Relaxed surfaces of HfTaC2 (R-3m)

Miller indices refer to the conventional cell with roughly a = 3.2 Å, c = 15.8 Å. A slab's termination, or an adsorbate's site, needn't be the most stable one. Unless it was free, the lattice is the bulk crystal's, which may come from another functional.

A (10-14) slab with O added as an adsorbate (C16Hf8OTa8), relaxed in RPBE with the first 16 atoms held:
33
Lattice="6.4666 0 0 0 6.4835 0 0 0 21.9279" pbc="T T F"
C 0 3.334 6.236
C 3.233 3.334 6.236
Hf 1.617 1.644 6.34
Hf 4.85 1.644 6.34
C 0 6.456 6.265
C 3.233 6.456 6.265
Ta 1.617 4.896 6.439
Ta 4.85 4.896 6.439
C 1.617 1.605 8.549
C 4.85 1.605 8.549
C 1.617 4.916 8.508
C 4.85 4.916 8.508
Ta 0 0.049 8.618
Ta 3.233 0.049 8.618
Hf 0 3.232 8.61
Hf 3.233 3.232 8.61
Ta 1.617 1.59 10.82
Ta 4.85 1.596 10.794
Hf 1.617 4.912 10.836
Hf 4.85 4.909 10.813
C 3.237 0.04 10.878
C 6.463 0.04 10.878
C 0.002 3.219 10.902
C 3.231 3.219 10.902
Ta 3.265 3.176 12.958
Ta 6.435 3.176 12.958
C 1.617 1.707 13.094
Hf 0.001 6.48 13.135
Hf 3.232 6.48 13.135
C 4.85 1.639 13.172
C 4.85 4.768 13.216
C 1.617 4.727 13.288
O 1.617 5.662 14.397

A (10-14) slab with O added as an adsorbate (C16Hf8OTa8), relaxed in RPBE with the first 16 atoms held:
33
Lattice="6.4666 0 0 0 6.4835 0 0 0 21.9279" pbc="T T F"
C 0 3.334 6.236
C 3.233 3.334 6.236
Hf 1.617 1.644 6.34
Hf 4.85 1.644 6.34
C 0 6.456 6.265
C 3.233 6.456 6.265
Ta 1.617 4.896 6.439
Ta 4.85 4.896 6.439
C 1.617 1.605 8.549
C 4.85 1.605 8.549
C 1.617 4.916 8.508
C 4.85 4.916 8.508
Ta 0 0.049 8.618
Ta 3.233 0.049 8.618
Hf 0 3.232 8.61
Hf 3.233 3.232 8.61
Ta 1.634 1.602 10.804
Ta 4.842 1.595 10.791
Hf 1.631 4.888 10.836
Hf 4.838 4.889 10.821
C 0.004 0.033 10.862
C 3.23 0.041 10.879
C 0.001 3.212 10.9
C 3.231 3.203 10.914
Hf 6.416 0.03 13.05
Ta 3.247 3.204 13.03
Ta 6.4 3.208 12.958
Hf 3.216 0 13.127
C 4.898 4.782 13.121
C 1.595 1.671 13.194
C 4.807 1.668 13.174
C 1.537 4.797 13.266
O 2.467 4.747 14.364

A (10-14) slab with O added as an adsorbate (C16Hf8OTa8), relaxed in RPBE with the first 16 atoms held:
33
Lattice="6.4666 0 0 0 6.4835 0 0 0 21.9279" pbc="T T F"
C 0 3.334 6.236
C 3.233 3.334 6.236
Hf 1.617 1.644 6.34
Hf 4.85 1.644 6.34
C 0 6.456 6.265
C 3.233 6.456 6.265
Ta 1.617 4.896 6.439
Ta 4.85 4.896 6.439
C 1.617 1.605 8.549
C 4.85 1.605 8.549
C 1.617 4.916 8.508
C 4.85 4.916 8.508
Ta 0 0.049 8.618
Ta 3.233 0.049 8.618
Hf 0 3.232 8.61
Hf 3.233 3.232 8.61
C 0 0.051 10.884
C 3.233 0.055 10.863
Ta 1.585 1.644 10.852
Ta 4.882 1.644 10.852
C 0 3.195 10.865
C 3.233 3.219 10.915
Hf 1.593 4.866 10.853
Hf 4.873 4.866 10.853
Ta 3.233 3.254 13.013
Hf 0 0.027 13.121
Hf 3.233 0.01 13.103
C 1.639 1.677 13.148
C 4.828 1.677 13.148
C 1.645 4.836 13.206
C 4.821 4.836 13.206
Ta 0 3.266 13.586
O 0 3.226 15.336
